Relaxed structures: amorphous C63H20Si10N7 at 2.733 g/cm³

A learned potential made each cell by melting and quenching, and DFT then relaxed it at 0 K.

A cell of the glass, at a fixed density (C75H24N8Si12), relaxed in r2SCAN+rVV10:
119
Lattice="9.4162 0 0 0 9.4162 0 0 0 9.4162" pbc="T T T"
C 9.348 3.668 0.017
C 7 1.275 0.339
C 8.997 7.613 0.499
C 9.317 6.241 0.704
C 4.162 7.131 0.699
H 6.51 7.158 0.728
C 6.716 8.218 0.666
H 5.036 6.519 0.812
C 8.262 0.653 0.905
C 2.86 6.399 1.032
H 6.363 3.516 1.084
H 2.983 5.322 1.14
C 5.585 9.04 1.121
C 5.764 1.106 1.232
H 1.666 2.445 1.159
C 4.389 8.474 1.236
C 8.039 8.491 1.327
C 4.417 1.871 1.383
C 8.939 3.251 1.467
H 7.864 3.45 1.494
H 7.614 5.508 1.459
C 3.255 1.189 1.618
C 5.57 3.969 1.644
C 3.238 9.209 1.572
C 4.44 3.25 1.805
C 8.916 1.668 1.867
C 0.218 5.69 2.007
C 2.195 8.501 2.042
C 1.981 1.902 2.062
H 6.21 1.315 2.219
C 7.014 5.789 2.299
C 2.276 7.057 2.267
C 0.719 1.029 2.437
C 0.068 4.382 2.439
C 5.797 5.166 2.354
C 0.975 9.012 2.438
C 3.446 3.719 2.757
C 8.139 8.16 2.818
C 0.91 6.679 2.892
C 0.198 7.986 2.895
H 3.057 6.904 3.012
C 2.399 2.905 3.054
C 8.801 1.214 3.337
C 4.801 5.647 3.257
C 7.398 6.85 3.29
C 7.79 0.056 3.464
C 3.713 4.879 3.559
H 7.133 3.059 3.676
C 6.527 0.301 3.908
C 0.038 4.276 3.912
H 1.836 0.589 4.007
C 5.438 8.745 3.957
Si 5.7 6.985 4.107
H 3.386 8.367 4.139
C 4.155 9.116 4.204
C 1.96 2.705 4.435
N 8.111 6.403 4.523
C 3.764 0.98 4.603
C 8.767 2.03 4.617
Si 1.206 5.978 4.641
C 2.28 1.236 4.743
C 6.209 1.474 4.741
C 7.303 2.604 4.667
C 0.485 3.084 4.697
H 4.934 3.905 4.805
C 2.865 5.06 4.826
C 8.72 5.184 4.778
C 4.768 1.861 4.853
H 6.533 4.485 5.209
C 4.388 3.169 5.394
C 2.875 3.52 5.401
C 7.148 3.726 5.697
N 5.529 6.354 5.683
N 0.753 7.32 5.736
Si 8.478 7.477 5.914
C 1.671 0.817 6.077
C 8.409 4.523 6.069
Si 3.877 6.004 6.082
N 8.087 9.108 6.093
Si 9.182 1.011 6.178
N 3.33 7.645 6.277
Si 6.518 0.385 6.396
Si 1.854 8.414 6.419
Si 0.572 3.698 6.615
C 2.361 3.178 6.83
C 4.868 3.377 6.801
C 6.382 3.362 6.932
C 2.351 1.657 7.203
Si 6.089 6.863 7.226
N 7.774 6.847 7.329
N 5.705 8.57 7.257
C 6.327 1.91 7.447
C 4.256 4.672 7.408
Si 4.045 8.629 7.575
Si 8.174 5.246 7.727
C 3.686 1.077 7.769
C 4.819 2.132 7.763
H 0.216 8.1 7.902
H 1.915 8.712 7.865
C 2.943 4.087 7.983
C 8.767 1.525 8.07
H 1.687 1.63 8.069
C 6.63 4.331 8.099
Si 1.639 5.412 8.053
C 5.452 5.307 8.189
C 9.355 2.907 8.3
C 7.255 1.608 8.486
N 3.738 7.36 8.729
H 3.462 0.993 8.841
H 4.82 2.563 8.768
C 9.263 8.49 8.819
H 3.097 3.491 8.89
C 9.038 0.397 9.037
H 6.72 3.754 9.006
C 2.383 6.849 9.038
H 6.88 8.439 9.029
C 0.041 5.175 9.087
H 5.223 5.423 9.233
H 1.705 7.676 9.178

A cell of the glass, at a fixed density (C73H23N9Si11), relaxed in r2SCAN+rVV10:
116
Lattice="9.326 0 0 0 9.326 0 0 0 9.326" pbc="T T T"
H 5.069 1.441 0.011
H 2.749 6.499 0.199
H 3.802 3.484 0.379
C 8.692 5.557 0.453
C 3.37 2.531 0.63
C 6.924 3.753 0.694
C 0.754 7.718 0.678
C 2.829 9.171 0.787
C 4.533 1.604 0.936
H 1.432 3.227 1.025
H 5.368 5.506 1.025
Si 7.856 1.934 1.077
C 4.295 5.587 1.13
H 6.354 7.201 1.121
C 7.69 4.89 1.171
C 0.067 6.545 1.232
C 1.97 8.158 1.368
H 4.876 8.955 1.353
C 4.046 0.319 1.491
H 1.704 1.6 1.492
H 3.952 4.631 1.519
H 2.05 6.086 1.544
C 2.149 2.591 1.559
C 6.153 3.277 1.859
C 5.302 2.224 2.006
C 3.9 6.645 2.118
C 2.444 6.926 2.114
C 6.191 7.39 2.172
N 8.801 2.754 2.301
H 0.927 4.586 2.428
Si 8.08 0.232 2.636
H 0.305 2.25 2.599
C 7.364 5.199 2.557
C 0.141 6.458 2.641
C 4.847 7.425 2.677
H 2.605 4.882 2.846
N 7.077 8.175 2.874
Si 1.102 8.914 2.905
C 2.028 2.954 2.993
C 3.902 0.542 3.056
C 6.534 4.049 3.098
C 1.705 4.354 3.153
C 4.706 1.865 3.26
H 4.563 4.829 3.326
C 1.377 7.002 3.279
C 8.391 5.85 3.415
C 4.288 8.457 3.586
C 2.445 0.679 3.694
Si 7.813 2.815 3.733
C 5.272 4.27 3.943
N 7.538 1.167 4.01
C 1.967 2.057 3.985
C 4.614 2.885 4.177
Si 7.355 7.185 4.221
C 1.918 6.279 4.454
C 1.402 4.913 4.56
C 3.467 8.018 4.557
C 3.137 6.608 4.907
C 2.486 9.104 4.907
H 1.524 8.582 5.027
Si 8.936 5.046 5.05
N 8.435 3.442 5.163
C 6.046 6.483 5.203
H 5.351 7.322 5.22
H 5.286 0.891 5.292
C 5.333 5.179 5.252
C 1.775 2.559 5.406
C 2.038 3.995 5.438
N 8.041 8.158 5.419
Si 7.58 0.453 5.547
C 4.095 2.908 5.533
C 3.924 5.581 5.685
C 3.312 4.25 5.989
C 2.782 0.471 6.235
C 5.828 0.76 6.228
C 2.986 1.973 6.177
H 6.491 6.563 6.185
N 8.985 0.998 6.34
C 5.339 3.088 6.297
Si 0.076 2.646 6.351
C 5.743 4.381 6.486
N 8.603 5.768 6.569
H 4.134 6.047 6.637
Si 8.654 7.439 6.833
N 0.962 7.878 6.835
C 5.934 2.047 6.906
Si 1.051 0.242 6.961
C 3.72 8.913 6.989
C 5.075 9.189 7.128
C 3.115 3.929 7.44
C 1.934 7.121 7.465
C 2.968 2.547 7.567
C 3.258 7.725 7.614
N 0.098 3.36 7.832
C 6.152 4.704 7.804
C 1.646 5.833 7.839
Si 0.029 4.992 8.001
C 5.928 8.549 8.027
C 6.573 2.293 8.106
C 6.388 6.062 8.252
C 4.169 6.955 8.31
C 5.568 7.17 8.275
C 2.681 4.929 8.433
H 7.419 6.203 8.45
C 7.118 9.214 8.466
C 6.504 3.606 8.628
C 8.188 8.24 8.633
C 2.857 1.875 8.743
C 0.883 0.478 8.767
C 7.253 1.255 8.784
H 0.359 1.446 8.864
C 2.296 0.608 9.135
H 2.165 4.376 9.221
C 3.581 5.914 9.166
C 0.14 8.615 9.208
H 7.82 7.436 9.253

A cell of the glass, at a fixed density (C75H24N8Si12), relaxed in r2SCAN+rVV10:
119
Lattice="9.4162 0 0 0 9.4162 0 0 0 9.4162" pbc="T T T"
C 0.563 4.539 0.103
H 1.51 5.029 0.062
H 8.57 7.99 0.124
H 3.519 5.131 0.206
C 6.344 4.896 0.32
C 7.784 2.27 0.437
H 6.706 2.355 0.375
C 5.968 6.31 0.421
C 0.194 7.844 0.433
C 0.935 9.198 0.425
C 2.984 7.776 0.586
C 7.75 4.828 0.774
H 2.918 0.495 0.878
C 8.149 0.837 0.904
C 4.948 0.865 0.871
C 5.29 8.897 0.852
H 0.689 1.751 1.021
C 4.597 3.163 1.041
N 3.047 4.96 1.091
C 2.265 9.053 1.13
C 0.214 0.809 1.227
C 8.234 3.477 1.321
C 0.289 3.787 1.327
C 5.638 4.128 1.445
C 6.738 6.975 1.365
C 3.276 3.676 1.475
C 6.454 8.379 1.535
C 4.902 1.9 1.808
C 7.746 5.959 1.906
Si 2.928 6.436 1.935
C 7.491 9.4 2.046
C 2.419 2.976 2.211
Si 9.25 7.047 2.281
C 1.057 3.336 2.36
H 1.477 6.455 2.492
C 1.893 9.197 2.589
C 0.492 0.365 2.665
H 6.979 0.663 2.732
H 2.732 2.049 2.671
C 6.015 4.281 2.765
H 4.709 5.477 2.823
C 8.686 8.749 2.831
Si 8.073 3.48 3.145
C 7.207 5.139 3.089
C 5.112 2.017 3.239
C 4.189 6.352 3.21
Si 5.298 7.766 3.183
C 0.294 2.883 3.553
C 2.844 8.953 3.633
C 4.313 9.164 3.619
H 3.459 3.941 3.718
C 0.219 1.381 3.855
C 5.69 3.245 3.947
C 5.029 0.91 4.03
C 8.557 8.856 4.282
N 6.452 7.553 4.387
C 8.39 0.826 4.528
C 7.075 2.882 4.526
C 9.251 6.548 4.466
H 1.01 1.123 4.588
Si 7.422 6.153 4.574
H 2.591 2.131 4.759
C 3.484 4.038 4.797
C 2.494 8.366 4.827
Si 3.877 5.89 4.989
Si 0.791 3.721 5.123
C 9.037 7.857 5.067
H 1.431 8.38 5.069
C 7.286 1.533 5.206
C 0.612 5.582 5.25
C 5.877 0.812 5.308
C 2.48 3.071 5.316
C 4.913 3.706 5.262
H 7.314 3.672 5.255
C 3.294 7.547 5.756
Si 6.053 8.48 5.775
C 5.338 5.062 5.994
C 6.77 5.515 6.125
H 2.643 2.786 6.352
C 5.16 1.398 6.52
C 4.878 2.743 6.484
N 9.329 3.143 6.478
H 2.568 7.31 6.508
H 2.84 0.29 6.604
C 0.982 5.873 6.591
C 4.516 7.961 6.579
H 2.659 4.541 6.676
Si 8.867 8.267 6.806
Si 8.388 1.745 6.89
H 4.943 7.039 6.96
N 0.107 0.391 7.082
N 7.192 8.445 7.072
C 2.11 5.302 7.184
C 7.23 5.496 7.408
C 4.975 4.795 7.549
N 2.8 9.297 7.538
C 0.182 6.713 7.565
C 4.545 3.399 7.692
C 4.902 0.718 7.751
C 4.161 8.825 7.812
H 6.704 3.617 8.041
C 8.448 5.857 8.019
H 6.804 8.144 7.961
Si 0.403 3.265 8.147
C 2.88 6.079 8.077
Si 1.401 0.552 8.21
C 6.33 4.617 8.229
C 4.238 5.877 8.228
N 1.689 2.208 8.43
N 8.328 2.423 8.514
H 2.625 2.52 8.643
C 0.899 7.13 8.791
C 4.774 1.416 8.946
C 2.228 7.049 8.907
C 4.594 2.775 8.955
C 4.946 6.767 9.078
C 8.722 5.193 9.18
C 4.374 8.102 9.324
H 7.973 0.281 9.395

A cell of the glass, at a fixed density (C75H24N8Si12), relaxed in r2SCAN+rVV10:
119
Lattice="9.4162 0 0 0 9.4162 0 0 0 9.4162" pbc="T T T"
C 8.886 6.34 0.016
C 0.618 8.481 0.015
C 9.292 1.987 0.207
C 1.845 6.278 0.183
C 5.073 8.833 0.193
C 2.297 2.427 0.273
Si 4.536 4.048 0.301
H 8.733 2.895 0.369
Si 3.388 8.566 0.426
C 0.653 7.066 0.54
C 8.447 0.778 0.607
C 6.963 0.887 0.586
C 4.26 5.875 0.6
C 6.61 6.206 0.7
C 1.127 2.24 0.923
C 7.92 5.776 0.941
C 3.042 6.602 0.887
C 3.467 2.795 0.983
H 0.825 4.644 1.105
C 6.21 9.053 1.116
H 5.393 2.115 1.269
H 6.837 8.171 1.288
H 8.771 0.431 1.56
C 5.449 5.909 1.582
C 0.689 8.156 1.563
C 6.303 1.697 1.7
C 8.227 4.651 1.727
C 5.74 4.451 1.823
C 0.242 4.309 1.957
C 3.054 7.522 2.007
C 7.085 3.976 2.086
C 1.995 8.492 2.119
C 0.847 2.89 2.243
C 5.862 0.433 2.375
H 4.787 0.526 2.448
C 3.358 3.026 2.403
H 8.125 8.432 2.489
C 6.99 2.645 2.635
C 5.316 6.807 2.752
C 4.207 7.678 2.83
C 9.121 8.142 2.809
C 2.077 0.148 3.016
C 2.155 3.177 3.016
H 8.115 6.454 2.975
C 0.028 1.907 3.055
Si 4.953 3.543 3.229
C 8.119 1.908 3.285
N 9.006 6.788 3.306
Si 0.59 5.42 3.412
C 6.434 0.105 3.708
C 0.916 0.836 3.696
C 6.298 6.9 3.679
C 3.173 0.189 3.833
N 2.152 5.954 3.819
C 4.17 8.661 3.805
H 6.901 6.032 3.884
H 2.218 6.963 3.865
C 0.128 9.001 4.046
C 7.511 1.031 4.329
H 7.059 3.81 4.439
C 6.544 8.13 4.398
N 0.104 4.265 4.575
H 0.806 8.346 4.611
C 5.341 8.986 4.598
H 3.732 2.063 4.694
Si 1.545 3.317 4.746
N 4.6 4.375 4.692
C 3.108 1.185 4.908
C 1.62 1.51 4.937
Si 3.187 5.322 5.012
C 8.488 0.021 5.066
C 6.827 1.986 5.262
N 7.067 3.459 5.403
H 8.223 7.403 5.409
C 7.586 8.288 5.489
C 5.107 0.207 5.9
N 3.407 6.735 5.95
C 5.808 1.533 5.977
Si 8.631 4.141 5.993
N 2.338 4.169 5.976
C 3.631 0.53 6.138
H 2.522 7.191 6.134
C 9.283 0.505 6.242
C 1.015 1.226 6.209
N 6.014 5.951 6.237
Si 5.42 4.248 6.277
H 3.074 9.029 6.316
H 0.093 6.34 6.44
H 9.074 3.076 6.829
Si 4.738 6.988 6.941
C 5.341 2.475 6.974
C 8.835 5.69 7.017
C 7.023 8.394 6.969
C 5.499 8.711 7.049
Si 7.226 6.557 7.284
C 1.247 1.878 7.496
C 8.768 0.683 7.55
Si 3.943 1.494 7.669
Si 2.668 4.247 7.658
C 4.451 4.668 7.928
H 2.033 8.066 7.927
C 7.59 9.397 7.946
C 6.373 2.337 8.026
H 6.755 4.401 8.119
C 0.104 1.709 8.211
C 2.428 2.437 8.194
C 5.225 0.164 8.343
H 1.888 0.355 8.286
C 0.056 5.355 8.386
C 6.951 3.424 8.526
C 6.53 0.943 8.563
H 9.159 4.343 8.649
C 1.566 5.42 8.561
C 4.797 6.063 8.577
C 1.926 8.8 8.742
C 6.244 6.349 8.814
H 8.333 7.122 8.914
C 8.768 9.182 8.955
H 7.549 3.444 9.399

A cell of the glass, at a fixed density (C72H22N8Si12), relaxed in r2SCAN+rVV10:
114
Lattice="9.3285 0 0 0 9.3285 0 0 0 9.3285" pbc="T T T"
H 4.331 2.798 0.203
C 1.128 7.715 0.225
H 4.939 9.208 0.23
H 3.62 0.466 0.335
C 6.817 8.082 0.284
C 6.374 2.041 0.386
Si 7.896 3.093 0.463
C 7.133 4.768 0.504
C 4.583 5.336 0.506
C 2.236 6.803 0.561
C 5.691 4.372 0.752
C 9.311 0.516 0.931
H 0.938 4.181 0.906
C 1.209 9.042 0.852
C 3.592 5.077 1.448
H 7.46 5.34 1.368
H 8.835 6.359 1.378
C 2.425 5.817 1.534
H 4.824 1.548 1.656
H 2.379 2.125 1.699
C 5.913 1.538 1.767
C 6.637 8.084 1.793
H 1.792 9.011 1.78
C 8.673 2.649 2.003
H 5.81 7.383 1.963
C 9.096 1.254 2.053
C 5.566 4.06 2.247
C 8.801 6.836 2.345
C 6.171 0.131 2.414
C 4.103 4.169 2.498
Si 0.771 3.78 2.599
C 7.798 7.662 2.65
C 2.155 2.535 2.687
C 6.227 2.739 2.72
C 1.585 5.54 2.729
H 6.067 4.879 2.777
H 3.917 7.402 2.825
H 1.353 7.578 2.792
C 7.644 3.045 2.94
C 0.736 6.728 3.112
C 3.442 3.046 3.218
C 0.373 0.747 3.26
C 5.143 9.048 3.521
C 1.667 1.439 3.632
C 4.083 0.745 3.739
C 4.513 7.677 3.706
C 6.63 0.088 3.837
C 4.331 2.067 3.812
C 2.703 0.416 3.853
C 3.575 4.474 3.926
C 2.413 5.287 3.922
H 5.252 6.893 3.876
C 8.043 3.691 4.027
C 7.834 8.405 3.98
C 9.257 9.06 4.023
C 5.687 2.454 4.132
N 0.12 3.727 4.24
C 2.381 8.631 4.502
H 7.032 5.349 4.644
C 0.748 6.887 4.686
C 6.598 1.265 4.754
H 7.589 1.708 4.754
C 5.73 3.758 4.877
C 4.638 4.598 4.92
C 3.592 7.855 4.933
C 0.974 8.395 4.932
Si 0.905 2.41 4.997
C 7.119 4.312 4.981
C 1.998 5.992 5.116
C 7.668 7.329 5.072
C 8.765 6.492 5.297
H 4.121 8.539 5.605
C 3.265 6.646 5.749
C 6.474 7.356 5.842
N 9.265 1.512 6.046
C 4.448 5.634 5.988
C 6.39 0.708 6.139
H 4.567 1.751 6.068
N 1.917 3.209 6.084
C 8.866 5.394 6.244
C 7.743 4.364 6.332
Si 1.279 4.761 6.289
C 6.08 8.654 6.427
Si 0.708 0.039 6.556
C 5.791 6.171 6.642
H 2.971 6.996 6.739
N 4.282 2.35 6.838
H 4.043 5.02 6.829
Si 8.26 2.558 6.964
H 8.17 8.078 7.091
Si 2.694 2.178 7.172
C 6.637 4.921 7.25
N 2.194 0.502 7.313
C 6.683 1.637 7.257
Si 5.582 3.217 7.486
C 5.514 8.339 7.677
C 8.944 8.532 7.712
N 1.403 4.972 8.007
Si 9.193 5.853 8.002
C 5.467 6.879 7.962
H 3.132 7.889 8.291
N 8.96 2.907 8.485
C 0.361 7.493 8.464
C 7.358 5.564 8.558
C 6.604 1.013 8.653
C 6.692 6.874 8.769
N 2.358 2.455 8.854
Si 1.149 3.591 8.903
C 4.415 6.352 8.892
C 5.785 9.072 8.894
Si 8.09 0.038 9.042
C 3.256 7.076 8.996
Si 2.327 0.719 9.054
C 5.352 3.105 9.306

A cell of the glass, at a fixed density (C74H24N8Si12), relaxed in r2SCAN+rVV10:
118
Lattice="9.3887 0 0 0 9.3887 0 0 0 9.3887" pbc="T T T"
N 8.491 2.223 0.116
N 7.061 4.681 0.151
Si 7.234 8.312 0.266
N 6.48 0.48 0.387
H 4.671 3.526 0.384
C 2.562 3.512 0.474
Si 2.213 1.764 0.853
C 0.35 4.782 0.946
N 3.879 1.142 1.024
C 0.962 7.173 1.065
C 3.921 3.683 1.158
C 2.356 6.77 1.211
C 3.517 7.627 1.236
Si 7.44 1.63 1.349
C 1.716 4.4 1.348
H 9.058 4.063 1.397
C 0.01 6.141 1.424
H 3.352 8.678 1.415
C 2.627 5.516 1.501
C 3.95 5.062 1.553
Si 6.536 4.616 1.834
C 5.069 5.785 1.81
C 4.749 7.18 1.908
N 6.321 2.8 2.006
C 7.827 7.941 2.014
C 0.818 8.31 1.964
Si 4.648 2.278 2.077
C 8.275 6.489 2.079
C 8.974 8.877 2.084
H 1.667 3.913 2.289
C 1.083 1.519 2.434
C 8.899 0.904 2.514
C 5.395 8.249 2.576
C 7.754 5.394 2.936
C 6.726 8.415 2.871
H 0.804 5.806 3.01
C 1.66 8.599 3.075
H 0.105 3.308 3.21
C 1.806 0.514 3.296
N 3.982 1.719 3.538
C 0.905 2.632 3.505
C 4.553 8.745 3.672
C 8.749 0.96 3.996
C 2.072 3.381 4.007
C 8.556 4.94 3.974
C 0.625 5.472 4.035
C 4.303 0.547 4.211
C 7.034 8.658 4.236
C 1.9 4.692 4.283
C 4.298 7.486 4.34
C 3.046 6.905 4.431
C 1.76 7.74 4.414
C 3.281 2.622 4.476
C 3.087 5.504 4.492
H 9.068 7.291 4.5
C 0.453 1.731 4.627
C 7.967 0.182 4.747
C 1.716 0.829 4.738
C 5.468 6.825 4.702
C 4.309 4.846 4.756
C 0.597 6.783 4.799
C 4.379 3.46 4.94
C 5.486 5.514 5.037
C 6.573 7.627 5.041
C 7.933 4.256 5.096
C 1.528 8.91 5.345
C 2.788 1.581 5.498
C 5.377 2.866 5.616
C 4.014 0.732 5.687
C 6.602 4.923 5.84
C 8.361 3.258 5.919
H 5.983 0.925 6.049
C 0.116 2.264 5.967
H 2.036 5.107 6.128
C 8.057 0.216 6.216
C 5.143 1.567 6.246
C 7.18 7.257 6.224
H 3.473 8.065 6.193
C 0.487 6.512 6.321
H 2.424 1.991 6.435
H 0.951 2.809 6.418
H 9.024 5.835 6.404
H 5.145 8.491 6.357
C 4.131 8.847 6.535
H 7.167 0.671 6.62
H 3.269 3.563 6.64
C 6.128 3.704 6.572
C 0.92 8.997 6.608
C 9.262 0.906 6.773
C 7.021 5.999 6.79
C 8.051 8.239 6.81
C 1.663 5.753 6.907
C 7.454 3.13 7.043
C 0.082 7.782 7.039
H 3.853 5.091 7.102
H 2.504 6.438 7.096
H 7.4 2.077 7.248
C 3.702 4.084 7.486
C 5.08 3.537 7.73
C 5.151 2.012 7.763
H 7.605 8.459 7.798
H 6.195 1.848 8.019
C 3.925 8.934 8.043
C 1.512 4.837 8.082
Si 2.114 9.112 8.215
H 3.854 6.128 8.393
C 2.578 4.103 8.483
H 9.12 5.772 8.531
Si 9.337 0.998 8.639
H 5.521 3.99 8.601
Si 7.086 6.12 8.586
N 1.635 1.28 8.745
Si 8.172 3.674 8.676
C 0.237 4.821 8.795
Si 4.316 7.393 8.909
Si 0.196 7.98 8.907
N 6 7.322 9.046
Si 4.841 0.788 9.062
